Relaxed structures: amorphous Zn60In30W10 oxide

A learned potential made each cell by melting and quenching, and DFT then relaxed it at 0 K.

A cell of the glass, with its volume free (In12O55W4Zn25), relaxed in r2SCAN+rVV10:
96
Lattice="10.7524 0 0 0 10.7524 0 0 0 10.7524" pbc="T T T"
O 8.163 5.855 0.232
Zn 3.037 10.25 0.195
O 4.851 6.617 0.386
O 6.211 4.087 0.531
O 3.683 1.413 0.577
O 7.319 8.809 0.579
In 0.107 9.825 0.621
O 6.972 1.355 0.703
O 3.233 4.212 1.108
Zn 4.803 2.915 1.171
Zn 8.734 1.985 1.448
O 0.206 5.106 1.378
In 5.354 8.354 1.384
O 10.359 0.997 1.532
In 1.364 3.421 1.593
O 1.936 9.805 1.737
O 9.81 8.23 1.841
Zn 4.022 5.676 1.922
In 7.319 5.257 2.137
O 4.865 10.163 2.124
Zn 6.315 0.638 2.522
O 8.454 3.483 2.623
Zn 8.08 8.772 2.562
In 3.333 0.765 2.653
In 10.661 6.559 2.824
O 6.789 7.308 2.752
O 3.873 7.353 2.805
O 1.797 2.076 3.044
O 5.039 2.059 2.985
Zn 2.47 8.584 3.1
O 7.843 10.539 3.242
O 5.492 4.974 3.277
Zn 0.207 0.97 3.35
O 8.94 5.662 3.682
O 1.081 5.079 4.106
O 1.129 7.657 4.188
Zn 5.405 3.326 4.334
In 5.349 6.836 4.296
O 2.854 10.228 4.321
O 10.185 2.55 4.543
W 8.999 3.909 4.497
O 5.153 8.888 4.687
O 10.443 10.614 4.818
O 7.418 3.23 5.04
Zn 8.334 10.55 5.038
O 3.505 6.187 5.519
W 1.766 5.74 5.641
In 0.638 8.96 5.74
W 4.067 9.862 5.707
O 4.831 0.677 5.942
O 7.791 8.814 6
O 9.464 4.673 6.073
Zn 10.317 1.328 6.221
O 5.083 3.427 6.19
O 6.3 6.607 6.17
O 8.371 0.928 6.622
O 1.81 4.324 6.706
O 0.799 6.924 6.666
O 2.555 9.399 6.732
Zn 7.026 2.387 6.832
O 5.112 8.981 7.231
W 6.905 8.041 7.339
In 5.305 5.09 7.407
O 10.657 9.772 7.445
Zn 4.202 2.398 7.526
Zn 8.772 5.274 7.779
O 0.366 1.86 7.855
Zn 8.942 10.389 8.035
O 7.225 4.142 8.09
Zn 1.507 10.699 8.068
Zn 0.638 3.735 8.184
O 8.308 7.203 8.227
O 3.34 0.894 8.3
O 6.137 1.589 8.455
O 5.749 6.786 8.618
O 7.134 9.505 8.598
Zn 0.775 6.932 8.743
In 5.16 10.546 8.704
O 4.261 3.919 8.819
O 10.392 5.255 8.834
O 2.563 6.378 9.064
Zn 4.022 7.462 9.444
Zn 10.468 1.568 9.782
Zn 2.596 1.874 9.825
In 7.073 2.849 9.833
Zn 2.914 4.735 9.948
O 9.326 10.665 9.932
O 1.371 0.188 10.014
O 0.021 8.123 10.025
O 1.327 3.273 10.133
O 4.404 9.237 10.125
Zn 6.298 5.75 10.189
O 9.115 2.899 10.354
In 8.837 7.719 10.401
Zn 9.82 4.7 10.625
Zn 7.55 10.532 10.606

A cell of the glass, with its volume free (In14O59W4Zn26), relaxed in r2SCAN+rVV10:
103
Lattice="10.8431 0 0 0 10.8431 0 0 0 10.8431" pbc="T T T"
Zn 5.208 1.92 0.167
O 7.119 2.757 0.175
Zn 2.419 8.032 0.226
Zn 2.861 4.271 0.265
Zn 0.295 6.146 0.625
O 6.341 0.191 0.698
O 1.786 0.725 0.932
O 6.34 7.946 0.92
O 3.815 9.055 0.85
O 9.423 10.611 0.973
O 5.925 5.251 1.328
O 10.166 2.704 1.387
W 7.423 6.526 1.474
Zn 8.311 3.269 1.607
O 4.684 2.094 2.109
O 2.349 3.811 2.061
In 0.019 0.54 2.249
O 8.712 7.692 2.191
Zn 8.434 9.643 2.342
O 8.259 5.117 2.504
O 0.356 5.748 2.454
In 4.898 8.319 2.479
Zn 5.513 3.861 2.632
In 6.173 0.805 2.857
O 2.962 7.281 2.932
Zn 2.951 2.138 2.989
In 0.348 3.703 2.959
O 1.03 9.487 3.044
O 7.257 2.639 3.142
Zn 2.597 5.381 3.207
O 6.662 9.64 3.244
O 6.247 6.924 3.432
Zn 10.139 6.897 3.532
O 1.076 1.701 3.581
O 9.221 0.2 3.697
O 3.85 9.582 3.748
O 4.376 4.534 4.097
W 2.153 8.608 4.136
Zn 8.022 4.537 4.342
Zn 8.473 1.806 4.541
O 9.751 3.316 4.524
O 9.326 8.239 4.719
O 1.358 4.543 4.81
Zn 4.985 6.192 4.837
In 7.244 8.229 4.778
O 3.358 1.775 4.934
O 0.982 7.43 4.878
O 5.909 1.116 4.951
O 9.562 5.694 5.145
Zn 4.188 10.837 5.153
Zn 4.938 3.01 5.345
Zn 9.623 10.042 5.341
O 3.473 7.412 5.491
O 2.148 9.861 5.588
In 1.509 1.244 5.662
O 6.757 4.211 5.749
Zn 2.329 5.864 5.957
W 10.543 4.301 6.101
O 6.03 7.199 6.221
Zn 10.08 7.298 6.354
O 7.876 9.46 6.416
O 8.277 1.587 6.471
O 10.788 0.047 6.569
In 6.673 0.213 6.71
O 0.444 2.695 6.696
O 4.741 10.203 6.924
Zn 7.036 5.724 6.951
O 0.652 5.521 7.102
O 4.912 2.825 7.311
O 9.191 4.108 7.283
In 4.336 8.022 7.374
Zn 9.939 1.415 7.632
O 8.57 6.73 7.636
In 7.165 2.961 7.658
O 3.309 5.824 7.724
In 1.394 9.685 7.67
O 0.153 8.058 7.842
O 2.355 0.812 7.944
Zn 4.324 1.071 7.991
Zn 4.099 4.245 8.326
In 7.814 8.463 8.303
O 6.515 1.089 8.65
O 6.937 4.738 8.702
O 2.773 8.449 8.726
In 1.413 6.611 8.83
O 5.828 8.418 8.859
Zn 8.932 5.383 9.028
O 9.348 2.106 9.272
O 8.633 9.865 9.445
O 0.688 10.692 9.564
O 1.636 2.722 9.941
O 10.627 5.117 9.875
O 3.92 0.629 10.016
W 2.061 0.973 10.01
O 4.389 3.595 10.148
In 8.022 0.861 10.31
Zn 10.53 3.226 10.309
Zn 6.175 4.43 10.425
Zn 10.209 9.37 10.433
In 5.323 9.566 10.446
O 2.309 6.047 10.676
O 8.167 6.214 10.741
O 0.525 7.95 10.758

A cell of the glass, with its volume free (In12O58W5Zn25), relaxed in r2SCAN+rVV10:
100
Lattice="10.8261 0 0 0 10.8261 0 0 0 10.8261" pbc="T T T"
O 3.581 0.705 0.259
O 1.567 8.73 0.404
Zn 8.177 9.503 0.363
O 8.906 5.041 0.631
O 5.791 4.435 0.75
O 9.91 10.346 1.053
O 0.867 1.729 1.21
O 8.838 2.035 1.2
O 3.047 3.456 1.208
O 7.13 7.896 1.182
O 4.638 9.076 1.349
W 7.04 1.645 1.522
Zn 3.065 7.929 1.533
O 0.494 4.435 1.685
Zn 8.693 6.839 1.666
O 7.231 10.7 1.873
In 3.73 0.054 2.246
In 0.377 9.135 2.189
W 1.74 2.932 2.33
Zn 10.118 1.017 2.384
Zn 5.268 3.723 2.398
O 5.308 1.646 2.489
In 9.158 3.934 2.467
O 2.614 6.461 2.574
O 10.335 7.361 2.731
O 7.247 3.094 2.772
In 6.24 8.893 2.776
Zn 0.89 5.935 3.015
O 2.282 9.47 3.012
O 2.506 1.495 3.328
O 8.35 5.67 3.337
O 10.589 2.675 3.448
O 2.101 3.958 3.826
Zn 4.037 6.346 3.754
O 10.099 10.484 3.823
O 4.997 4.65 4.01
O 5.721 7.327 4.016
O 4.896 10.164 3.994
O 8.131 8.816 4.128
Zn 6.696 5.52 4.352
Zn 5.619 1.146 4.468
O 7.59 0.969 4.555
Zn 3.326 8.964 4.619
In 9.373 7.021 4.725
O 0.083 5.518 4.839
W 8.635 10.439 5.025
Zn 2.741 1.124 5.319
In 0.501 3.427 5.282
Zn 3.764 4.027 5.384
O 3.3 7.182 5.4
O 4.394 2.09 5.639
O 0.145 8.126 5.704
Zn 6.453 8.087 5.673
O 7.619 6.397 5.894
In 1.478 6.509 6.137
O 2.714 10.125 6.131
O 1.11 1.589 6.291
O 7.438 9.696 6.327
O 9.682 0.105 6.431
O 9.544 3.399 6.447
O 2.038 4.321 6.409
In 0.689 9.969 6.605
O 4.945 4.625 6.932
Zn 4.493 6.52 7.093
O 5.352 8.256 7.259
O 7.105 2.223 7.445
Zn 4.019 9.716 7.531
In 5.022 2.591 7.644
Zn 7.355 6.286 7.772
W 8.637 2.977 7.906
O 2.687 6.368 7.904
O 8.969 7.464 7.977
Zn 6.72 9.95 8.024
O 5.075 0.501 8.109
Zn 0.822 2.086 8.096
Zn 2.557 4.464 8.266
O 0.873 8.782 8.37
O 8.298 4.519 8.742
O 9.645 1.96 8.984
O 3.817 3.313 9.246
W 10.044 8.18 9.165
O 9.465 9.91 9.208
O 3.719 9.074 9.347
O 1.329 0.761 9.388
O 1.108 3.599 9.358
O 6.373 6.403 9.36
O 0.378 6.535 9.494
In 2.289 7.493 9.564
O 6.627 9.722 9.901
Zn 5.185 0.291 10.072
Zn 2.377 10.215 10.234
Zn 10.434 0.52 10.292
Zn 2.516 2.21 10.321
In 5.469 7.978 10.412
In 10.72 4.812 10.498
Zn 4.226 4.754 10.6
Zn 7.194 5.179 10.584
O 6.429 1.773 10.688
O 3.78 6.614 10.746
O 9.42 7.808 10.814

A cell of the glass, with its volume free (In12O55W4Zn25), relaxed in r2SCAN+rVV10:
96
Lattice="10.6411 0 0 0 10.6411 0 0 0 10.6411" pbc="T T T"
O 8.031 5.293 0.041
In 3.075 6.549 0.025
O 9.912 0.262 0.187
O 2.545 4.527 0.154
In 6.234 4.32 0.538
In 3.784 1.138 0.588
O 1.822 1.637 0.641
O 6.272 8.183 0.748
In 8.74 1.852 1.149
O 4.753 2.934 1.24
In 0.971 3.519 1.198
Zn 7.01 9.859 1.199
O 4.833 5.659 1.404
O 5.815 0.671 1.535
O 10.191 7.793 1.554
O 3.1 7.749 1.687
Zn 10.179 9.788 1.824
Zn 3.607 4.336 2.015
Zn 4.99 7.47 2.132
O 7.182 2.943 2.194
O 0.911 5.507 2.181
O 8.41 10.639 2.29
Zn 1.432 7.978 2.426
O 9.929 2.894 2.63
Zn 8.971 6.844 2.741
W 5.636 1.923 2.887
O 2.077 3.576 3.02
O 3.906 1.327 3.118
O 7.426 5.724 3.095
O 0.771 9.596 3.336
Zn 8.382 4.028 3.447
O 5.124 3.528 3.832
W 1.123 5.228 3.99
O 9.889 5.646 4.115
O 5.24 7.221 4.053
O 8.836 8.359 4.108
Zn 5.818 5.332 4.224
O 6.514 1.069 4.254
Zn 0.04 2.2 4.258
O 1.533 6.992 4.322
In 8.272 10.392 4.389
Zn 2.153 10.29 4.576
In 3.143 2.7 4.658
Zn 6.997 7.719 4.699
O 2.763 4.839 4.892
Zn 10.629 8.27 4.908
O 3.927 9.728 4.961
O 1.572 1.439 5.15
Zn 3.827 7.866 5.23
O 9.554 1.028 5.342
O 7.954 3.631 5.369
O 0.385 3.99 5.422
O 7.037 9.42 5.802
In 5.419 0.08 6.045
In 9.095 5.259 6.117
O 4.323 1.907 6.181
Zn 6.037 3.15 6.224
O 5.308 4.923 6.199
O 1.152 9.266 6.153
O 7.511 6.699 6.264
Zn 8.532 2.076 6.62
Zn 0.222 0.222 6.749
Zn 3.386 5.136 6.697
O 10.213 7.036 6.713
O 3.262 7.026 6.822
O 6.756 1.598 7.179
Zn 0.903 3.118 7.168
In 8.453 8.289 7.34
In 1.446 7.707 7.514
O 9.255 10.192 7.645
Zn 3.2 1.651 7.749
O 2.619 3.74 7.737
In 6.085 5.986 7.817
O 9.699 3.132 7.865
O 4.763 9.86 7.916
O 1.303 1.261 8.037
O 7.941 4.873 8.046
O 6.696 7.845 8.6
Zn 6.334 1.583 9.074
O 4.375 1.857 9.306
O 5.327 4.736 9.29
Zn 3.674 3.756 9.402
W 9.029 4.166 9.369
O 4.403 7.454 9.364
W 5.264 9.048 9.422
O 10.315 5.37 9.512
O 1.578 7.524 9.537
O 9.077 8.096 9.504
Zn 8.826 10.056 9.496
Zn 0.646 1.217 9.819
O 6.821 10.307 9.771
O 7.624 2.761 10.075
Zn 7.629 7.187 10.393
Zn 10.54 7.21 10.367
O 10.123 2.961 10.496
O 4.151 9.836 10.592

A cell of the glass, with its volume free (In14O59W4Zn26), relaxed in r2SCAN+rVV10:
103
Lattice="10.8982 0 0 0 10.8982 0 0 0 10.8982" pbc="T T T"
O 6.694 0.297 0.435
Zn 1.377 3.836 0.386
O 2.881 6.663 0.355
Zn 8.587 9.839 0.363
O 8.869 2.361 0.5
O 5.208 8.836 0.486
O 0.198 5.323 0.603
O 2.251 9.241 0.575
Zn 10.703 1.512 0.892
W 7.097 2.008 1.014
O 3.085 3.917 1.11
In 9.246 4.424 1.166
O 1.641 1.153 1.368
O 10.085 10.652 1.39
O 8.312 6.286 1.455
Zn 3.637 8.079 1.496
O 5.514 2.706 1.622
In 3.542 1.863 1.721
Zn 6.554 5.631 1.662
Zn 1.289 6.572 1.717
O 10.675 7.838 1.657
Zn 0.808 9.565 1.879
O 7.806 9.109 2.197
In 5.925 9.917 2.185
O 10.627 3.088 2.293
O 7.589 3.703 2.326
O 4.432 0.296 2.746
O 7.512 1.024 2.719
Zn 3.2 4.805 2.964
O 5.192 5.54 2.985
In 9.068 7.472 3.012
Zn 8.957 10.576 2.976
O 4.588 8.494 3.199
O 2.323 6.412 3.295
O 10.078 5.454 3.35
O 3.681 3.049 3.687
In 5.826 3.634 3.66
O 1.631 9.379 3.659
W 10.242 3.759 3.932
Zn 3.405 10.04 3.9
O 9.595 9.244 4.284
In 5.4 7.09 4.52
O 9.357 2.207 4.582
O 7.67 7.008 4.593
Zn 7.554 1.404 4.717
O 0.918 3.574 4.706
Zn 2.006 7.44 4.895
Zn 0.385 9.895 5.047
O 5.93 2.32 5.238
O 9.035 4.551 5.451
O 6.1 5.136 5.491
O 3.833 0.029 5.648
In 3.823 2.191 5.613
In 8.035 8.832 5.705
O 0.585 6.343 5.866
O 5.877 8.699 5.908
O 7.569 10.853 5.932
O 3.803 6.769 5.988
O 0.44 0.457 6.345
Zn 10.347 2.106 6.273
Zn 1.315 4.687 6.313
W 7.708 5.377 6.321
O 3.258 4.184 6.355
O 1.556 8.838 6.356
Zn 5.689 10.732 6.381
O 8.295 6.842 7.17
O 9.538 9.071 7.265
In 2.451 10.519 7.28
In 0.195 7.598 7.379
O 0.359 3.466 7.456
W 3.909 5.517 7.492
Zn 4.897 8.212 7.519
O 3.061 1.735 7.569
O 7.565 4.233 7.715
O 9.12 1.853 7.866
O 5.517 6.255 7.929
O 5.663 0.741 8.205
In 10.202 10.873 8.169
O 2.584 6.3 8.356
Zn 1.514 2.224 8.566
Zn 8.099 8.871 8.582
O 3.505 9.189 8.614
Zn 7.451 1.22 8.693
O 6.223 8.822 8.818
In 9.728 3.535 8.912
O 4.227 4.169 8.901
O 1.196 0.2 8.979
Zn 4.503 2.216 8.978
O 0.368 7.777 9.379
Zn 6.823 4.601 9.513
O 8.6 10.675 9.457
In 5.032 10.272 9.815
Zn 2.286 7.996 9.868
O 8.826 4.997 9.99
O 0.402 2.703 10.115
O 6.678 2.656 10.127
O 8.285 8.101 10.339
Zn 6.373 7.576 10.402
O 3.888 1.05 10.479
Zn 2.127 0.094 10.688
Zn 3.977 5.155 10.73
O 5.867 5.721 10.747
In 9.906 6.943 10.717

A cell of the glass, with its volume free (In12O55W4Zn25), relaxed in r2SCAN+rVV10:
96
Lattice="10.7066 0 0 0 10.7066 0 0 0 10.7066" pbc="T T T"
O 8.564 4.685 0.141
O 5.143 5.791 0.189
Zn 3.6 10.495 0.203
O 0.5 4.269 0.41
O 8.223 7.4 0.486
In 10.159 6.059 0.63
O 7.277 10.325 0.648
O 3.399 3.043 0.66
Zn 1.84 8.355 0.726
O 6.185 3.02 0.81
O 1.75 10.404 0.861
Zn 9.279 10.545 0.889
O 8.977 1.843 0.965
O 4.694 0.428 1.541
Zn 7.601 4.001 1.72
In 1.857 3.636 1.855
Zn 5.117 6.206 2.109
Zn 5.982 9.901 2.062
In 4.703 2.354 2.208
O 1.797 7.499 2.503
O 10.026 9.946 2.503
Zn 1.109 0.208 2.612
O 9.759 6.573 2.605
In 7.855 7.407 2.62
O 5.863 8.073 2.665
Zn 9.441 2.022 2.814
O 3.489 5.48 2.755
O 6.805 5.521 2.842
O 0.658 2.06 2.969
O 8.7 3.718 3.326
O 1.154 4.738 3.448
In 0.116 8.233 3.525
O 3.218 2.766 3.61
Zn 10.02 5.071 3.85
O 5.953 2.494 3.999
O 8.251 0.974 4.129
W 2.466 6.307 4.067
O 5.782 10.367 4.178
O 8.76 8.505 4.352
O 0.96 10.045 4.469
Zn 1.359 2.986 4.597
O 3.611 7.568 4.648
Zn 5.329 8.41 4.6
In 7.148 4.32 4.654
Zn 9.565 10.319 4.67
O 0.838 6.805 4.938
W 6.645 1.002 5.064
O 8.764 5.588 5.446
In 4.048 3.293 5.487
O 2.797 5.079 5.472
O 10.558 3.794 5.8
O 5.501 4.762 5.765
Zn 8.303 7.49 5.891
O 7.588 2.682 6.089
O 6.366 7.684 6.086
O 2.165 2.137 6.223
Zn 9.449 2.265 6.166
In 1.522 0.101 6.305
O 5.066 1.587 6.297
O 7.096 0.041 6.51
O 10.049 0.512 6.456
W 10.086 5.257 6.948
O 3.586 10.213 6.853
Zn 5.561 6.134 7.132
O 9.651 7.066 7.295
Zn 2.82 5.579 7.381
Zn 6.661 8.954 7.506
O 0.957 5.381 7.758
Zn 7.05 3.109 7.927
O 3.904 7.023 7.894
W 4.578 0.698 7.981
O 1.247 9.524 7.971
Zn 1.919 2.872 8.12
Zn 2.97 8.694 8.103
O 3.46 3.917 8.165
O 9.143 4.399 8.162
Zn 9.055 0.387 8.264
O 8.392 9.236 8.33
O 6.233 4.761 8.537
O 5.539 10.114 8.704
In 10.321 8.495 8.772
O 0.491 2.039 8.932
O 5.491 2.084 8.864
O 8.206 1.95 9.033
O 3.146 0.872 9.109
O 6.37 7.614 9.062
Zn 1.13 0.39 9.783
Zn 4.564 7.301 9.799
In 4.68 3.846 9.912
O 10.076 10.322 9.88
In 7.139 5.924 10.008
In 9.784 3.029 10.098
Zn 7.479 8.912 10.089
O 3.347 8.698 10.161
O 0.523 7.442 10.293
Zn 7.137 1.496 10.686
